Relaxed crystal structures

TlBiMoO5 (C2/m), relaxed in r2SCAN:
{"group": "C2/m", "cell": {"a": 13.612, "b": 5.844, "c": 7.639, "beta": 110.12}, "sites": [["Tl", "4i", 0.1635, 0, 0.0917], ["Bi", "4i", 0.5246, 0, 0.2328], ["Mo", "4i", 0.1561, 0, 0.6314], ["O", "4i", 0.108, 0, 0.3865], ["O", "4i", 0.2965, 0, 0.7201], ["O", "8j", 0.112, 0.2481, 0.7131], ["O", "4g", 0, 0.2752, 0]]}

CsBiMoO5 (P2/c), relaxed in r2SCAN:
{"group": "P2/c", "cell": {"a": 7.785, "b": 6.763, "c": 13.83, "beta": 114.32}, "sites": [["Cs", "4g", 0.1416, 0.1852, 0.4228], ["Bi", "4g", 0.2244, 0.3219, 0.772], ["Mo", "4g", 0.3509, 0.3153, 0.0894], ["O", "2e", 0, 0.4868, 0.25], ["O", "2e", 0, 0.8789, 0.25], ["O", "4g", 0.2143, 0.5121, 0.1061], ["O", "4g", 0.2773, 0.0893, 0.119], ["O", "4g", 0.3158, 0.3057, 0.9523], ["O", "4g", 0.407, 0.3561, 0.3311]]}

TlBiMoO5 (P-1), relaxed in r2SCAN:
{"group": "P-1", "cell": {"a": 7.326, "b": 6.171, "c": 7.732, "alpha": 79.39, "beta": 105.6, "gamma": 68.47}, "sites": [["Tl", "2i", 0.3159, 0.8338, 0.1238], ["Bi", "2i", 0.0321, 0.4253, 0.2303], ["Mo", "2i", 0.3271, 0.8604, 0.6537], ["O", "2i", 0.1732, 0.9681, 0.4087], ["O", "2i", 0.6007, 0.7201, 0.6893], ["O", "2i", 0.2732, 0.1101, 0.74], ["O", "2i", 0.2734, 0.6349, 0.7821], ["O", "2i", 0.0235, 0.2752, 0.0082]]}

TlBiMoO5 (P-1), relaxed in PBEsol:
{"group": "P-1", "cell": {"a": 7.329, "b": 6.079, "c": 7.726, "alpha": 80.68, "beta": 104.98, "gamma": 67.11}, "sites": [["Tl", "2i", 0.3144, 0.8274, 0.1166], ["Bi", "2i", 0.0285, 0.427, 0.2295], ["Mo", "2i", 0.3265, 0.8682, 0.6489], ["O", "2i", 0.1811, 0.9645, 0.4051], ["O", "2i", 0.6039, 0.7204, 0.6918], ["O", "2i", 0.2606, 0.1327, 0.7283], ["O", "2i", 0.271, 0.6447, 0.7755], ["O", "2i", 0.0164, 0.2739, 0.0029]]}

BiTcO5 (P-1), relaxed in r2SCAN:
{"group": "P-1", "cell": {"a": 8.446, "b": 4.386, "c": 8.149, "alpha": 86.51, "beta": 112.44, "gamma": 62.07}, "sites": [["Bi", "2i", 0.0537, 0.6851, 0.1862], ["Tc", "2i", 0.37, 0.7198, 0.709], ["O", "2i", 0.1875, 1.0151, 0.4945], ["O", "2i", 0.6101, 0.6179, 0.7507], ["O", "2i", 0.3018, -0.1269, 0.8767], ["O", "2i", 0.3684, 0.3371, 0.7046], ["O", "2i", 0.0452, 0.1983, 0.0996]]}

BiTcO5 (P212121), relaxed in r2SCAN:
{"group": "P2_12_12_1", "cell": {"a": 13.794, "b": 4.381, "c": 8.211}, "sites": [["Bi", "4a", 0.9628, 0.2517, 0.4055], ["Tc", "4a", 0.1834, 0.1217, 0.6927], ["O", "4a", 0.0175, 0.2474, 0.1684], ["O", "4a", 0.1267, 0.2307, 0.5134], ["O", "4a", 0.3038, 0.2362, 0.702], ["O", "4a", 0.1186, 0.2279, 0.8604], ["O", "4a", 0.1829, 0.7363, 0.6944]]}

Tl2BiO(BO3) (P-1), relaxed in r2SCAN:
{"group": "P-1", "cell": {"a": 6.936, "b": 7.758, "c": 7.358, "alpha": 93.02, "beta": 59.88, "gamma": 116.61}, "sites": [["Tl", "2i", 0.1654, -0.098, 0.301], ["Tl", "2i", 0.4061, 0.6015, 0.353], ["Bi", "2i", 0.0005, 0.2117, 0.1033], ["B", "2i", 0.401, 0.6892, 0.9086], ["O", "2i", 0.852, 0.8742, 0.1921], ["O", "2i", 0.2844, 0.5133, 0.8599], ["O", "2i", 0.6142, 0.7469, 0.9158], ["O", "2i", 0.3069, 0.8216, 0.9448]]}

KTl3Bi2O2(BO3)2 (P1), relaxed in r2SCAN:
{"group": "P1", "cell": {"a": 6.992, "b": 7.664, "c": 7.093, "alpha": 93.42, "beta": 60.57, "gamma": 116.63}, "sites": [["K", "1a", 0.359, 0.597, 0.43], ["Tl", "1a", 0.1523, 0.9171, 0.3529], ["Tl", "1a", 0.8032, 0.1045, 0.745], ["Tl", "1a", 0.5789, 0.417, 0.6922], ["Bi", "1a", -0.013, 0.2306, 0.1452], ["Bi", "1a", 0.9595, 0.794, 0.9587], ["B", "1a", 0.3788, 0.7078, 0.9312], ["B", "1a", 0.5808, 0.3238, 0.1691], ["O", "1a", 0.8407, 0.9052, 0.2496], ["O", "1a", 0.1312, 0.1399, 0.8439], ["O", "1a", 0.2712, 0.5402, 0.8606], ["O", "1a", 0.7168, 0.5002, 0.2098], ["O", "1a", 0.5804, 0.7542, 0.9507], ["O", "1a", 0.3591, 0.273, 0.1838], ["O", "1a", 0.2876, 0.8447, 0.9772], ["O", "1a", 0.6639, 0.181, 0.1209]]}

TlBiMoO5 (P-1), relaxed in r2SCAN:
{"group": "P-1", "cell": {"a": 7.249, "b": 4.528, "c": 9.404, "alpha": 77.18, "beta": 82.73, "gamma": 95.88}, "sites": [["Tl", "2i", 0.7477, 0.7145, 0.5457], ["Bi", "2i", 0.9068, 0.6925, 0.1343], ["Mo", "2i", 0.5663, 0.0831, 0.8157], ["O", "2i", 0.4975, 0.2563, 0.6443], ["O", "2i", 0.8071, 0.2677, 0.785], ["O", "2i", 0.3684, 0.1197, 0.9489], ["O", "2i", 0.5618, 0.709, 0.7975], ["O", "2i", 0.9749, 0.2081, 0.0857]]}

TlBiMoO5 (P-1), relaxed in r2SCAN:
{"group": "P-1", "cell": {"a": 7.922, "b": 6.617, "c": 7.446, "alpha": 95.4, "beta": 119.52, "gamma": 64.48}, "sites": [["Tl", "2i", -0.0173, 0.5687, 0.2362], ["Bi", "2i", 0.2601, 0.9214, 0.1648], ["Mo", "2i", 0.3862, 0.7542, 0.7203], ["O", "2i", 0.2065, 0.8781, 0.4547], ["O", "2i", 0.6431, 0.7264, 0.7869], ["O", "2i", 0.2961, -0.0657, 0.8813], ["O", "2i", 0.4043, 0.4847, 0.7496], ["O", "2i", -0.0407, 0.2218, 0.0031]]}
